Relaxed point defects in Nb2CuAlZn2 (C2/m)

Each is one defect in a periodic cell, named by the atoms that it adds and removes. Nearby atoms may have rearranged, and its site needn't be the most stable one. Unless it was free, the lattice is the bulk crystal's, which may come from another functional.

One Nb vacancy (Al8Cu8Nb15Zn16), relaxed in PBEsol:
47
Lattice="-8.5008 -4.9738 -0.0049 17.0015 0 0.0099 -5.5411 0 8.1447" pbc="T T T"
Zn -2.137 -3.732 0.011
Zn 10.564 -3.739 0.027
Cu 4.25 -2.495 0.006
Cu 12.75 -2.481 0.011
Zn 2.063 -1.237 0.022
Zn 6.364 -1.244 0.016
Cu 8.493 -0.001 0.016
Nb 4.208 -0.001 1.547
Nb 12.798 -0.001 1.549
Nb 0.033 -2.506 1.572
Nb 8.533 -2.469 1.577
Al 2.875 -2.511 2.034
Al 11.376 -2.465 2.039
Al -1.335 -0.001 2.006
Al 7.094 -0.001 2.041
Nb -2.787 -2.479 2.508
Nb 5.714 -2.496 2.513
Nb 9.934 -0.001 2.52
Cu 1.411 -0.001 2.664
Zn -4.887 -3.725 4.069
Zn -0.663 -3.731 4.081
Zn 3.597 -3.734 4.08
Zn 7.836 -3.731 4.087
Cu -7.031 -2.503 4.064
Cu 1.469 -2.473 4.069
Zn 3.613 -1.25 4.074
Zn -0.665 -1.244 4.082
Zn 7.837 -1.244 4.086
Zn 12.098 -1.242 4.085
Cu -2.781 -0.001 4.091
Cu 5.722 -0.001 4.08
Nb -2.783 -2.466 5.627
Nb 5.717 -2.509 5.632
Nb 1.496 -0.001 5.63
Nb 9.962 -0.001 5.579
Al 0.085 -2.49 6.124
Al 8.586 -2.485 6.129
Al 4.352 -0.001 6.116
Al 12.726 -0.001 6.184
Nb -5.564 -2.537 6.582
Nb 2.936 -2.438 6.587
Nb -1.335 -0.001 6.632
Nb 7.214 -0.001 6.619
Zn -3.415 -3.729 8.142
Zn 0.931 -3.747 8.119
Zn -7.569 -1.228 8.114
Zn 5.085 -1.246 8.147

One Cu vacancy (Al8Cu7Nb16Zn16), relaxed in PBEsol:
47
Lattice="-8.5008 -4.9738 -0.0049 17.0015 0 0.0099 -5.5411 0 8.1447" pbc="T T T"
Zn -2.128 -3.727 0.001
Zn 10.533 -3.745 0.037
Cu -4.25 -2.487 -0.002
Cu 4.25 -2.487 0.002
Zn 2.032 -1.229 0.032
Zn 6.373 -1.246 0.006
Cu 8.501 0 0.005
Nb 4.244 0 1.538
Nb 12.805 0 1.537
Nb 0.021 -2.524 1.572
Nb 8.522 -2.449 1.577
Al 2.869 -2.49 2.034
Al 11.37 -2.484 2.039
Al -1.28 0 1.983
Al 7.105 0 2.042
Nb -2.769 -2.471 2.51
Nb 5.732 -2.503 2.515
Nb 9.959 0 2.532
Nb 1.495 0 2.58
Zn -9.155 -3.733 4.075
Zn -4.884 -3.728 4.065
Zn -0.657 -3.728 4.08
Zn 3.613 -3.733 4.07
Cu -7.021 -2.487 4.07
Cu 1.48 -2.487 4.075
Zn -4.887 -1.241 4.065
Zn -0.654 -1.241 4.08
Zn 3.616 -1.246 4.07
Zn 7.844 -1.246 4.084
Cu -2.771 0 4.072
Cu 5.73 0 4.077
Nb -2.772 -2.471 5.634
Nb 5.729 -2.503 5.639
Nb 1.502 0 5.622
Nb 9.966 0 5.575
Al -8.41 -2.49 6.111
Al 0.09 -2.484 6.116
Al 4.355 0 6.112
Al 12.741 0 6.171
Nb -5.562 -2.524 6.573
Nb 2.939 -2.449 6.577
Nb -1.344 0 6.618
Nb 7.216 0 6.616
Zn -3.413 -3.727 8.144
Zn 0.927 -3.745 8.117
Zn -7.573 -1.229 8.112
Zn 5.087 -1.246 8.149

One Zn vacancy (Al8Cu8Nb16Zn15), relaxed in PBEsol:
47
Lattice="-8.5008 -4.9738 -0.0049 17.0015 0 0.0099 -5.5411 0 8.1447" pbc="T T T"
Cu 8.544 -4.914 0.044
Zn -2.125 -3.729 0
Zn 2.125 -3.73 0.001
Zn -2.125 -1.243 -0.001
Zn 6.376 -1.243 0.004
Zn 2.157 -1.137 0.045
Cu 8.509 -0.009 0.009
Nb 0.017 -2.48 1.537
Nb 12.746 -0.024 1.545
Nb 8.493 -2.495 1.556
Nb 4.286 -0.024 1.575
Al -5.682 -2.594 1.948
Al -1.377 -4.971 2.036
Al 2.867 -2.497 2.035
Al -1.399 -0.005 2.042
Nb -2.797 -2.488 2.515
Nb 5.727 -2.481 2.531
Nb 9.978 -0.019 2.518
Nb 1.459 -0.025 2.566
Cu -2.767 -4.968 4.076
Zn -9.146 -3.73 4.069
Zn -4.894 -3.721 4.07
Zn -0.645 -3.73 4.074
Zn 3.604 -3.74 4.077
Cu 1.477 -2.493 4.071
Cu 9.985 -2.483 4.066
Zn -0.656 -1.25 4.073
Zn -4.896 -1.243 4.071
Zn 3.605 -1.243 4.076
Zn 7.866 -1.237 4.079
Cu -2.775 -0.004 4.086
Nb 1.506 -4.972 5.633
Nb -2.768 -2.468 5.635
Nb 5.751 -2.461 5.586
Nb 1.483 -0.006 5.621
Al -4.158 -4.964 6.112
Al -8.393 -2.482 6.101
Al 0.086 -2.489 6.111
Al 4.391 -4.867 6.199
Nb -9.784 -4.965 6.591
Nb -5.536 -2.463 6.607
Nb 2.924 -2.463 6.577
Nb 7.193 -0.007 6.615
Zn 0.834 -3.732 8.147
Cu -9.835 -2.547 8.104
Cu -1.299 -2.478 8.143
Zn 5.053 -1.35 8.107

One Al vacancy (Al7Cu8Nb16Zn16), relaxed in PBEsol:
47
Lattice="-8.5008 -4.9738 -0.0049 17.0015 0 0.0099 -5.5411 0 8.1447" pbc="T T T"
Zn -2.122 -3.724 0
Cu 4.262 -2.502 0.008
Cu 12.763 -2.472 0.013
Zn 6.378 -1.25 0.005
Zn 6.408 -3.756 0.125
Zn -2.093 -1.217 0.12
Cu 0 0 0.075
Nb 0.026 -2.512 1.536
Nb 8.526 -2.461 1.541
Nb 4.263 0 1.555
Nb 12.755 0 1.57
Al -5.636 -2.487 2.034
Al 2.865 -2.487 2.039
Al 7.115 0 2.041
Nb -2.796 -2.512 2.536
Nb 5.705 -2.461 2.541
Nb 1.476 0 2.512
Nb 9.968 0 2.528
Zn 7.823 -3.756 3.958
Zn -0.678 -1.217 3.953
Cu 14.231 0 4.008
Zn -4.902 -3.731 4.074
Zn -0.648 -3.724 4.073
Zn 3.603 -3.728 4.079
Cu -7.032 -2.502 4.064
Cu 1.468 -2.472 4.069
Zn -4.898 -1.245 4.074
Zn 3.599 -1.243 4.079
Zn 7.853 -1.25 4.077
Cu 5.73 0 4.081
Nb -2.754 -2.48 5.62
Nb 5.747 -2.494 5.625
Nb 1.475 0 5.615
Nb 9.986 0 5.642
Al -8.406 -2.487 6.106
Al 0.095 -2.487 6.111
Al -4.156 0 6.109
Al 4.345 0 6.113
Nb -5.558 -2.48 6.597
Nb 2.943 -2.494 6.602
Nb -1.296 0 6.585
Nb 7.215 0 6.612
Zn -3.41 -3.731 8.143
Zn 5.087 -3.728 8.148
Zn -3.414 -1.245 8.143
Zn 5.091 -1.243 8.148
Cu 2.96 0 8.146
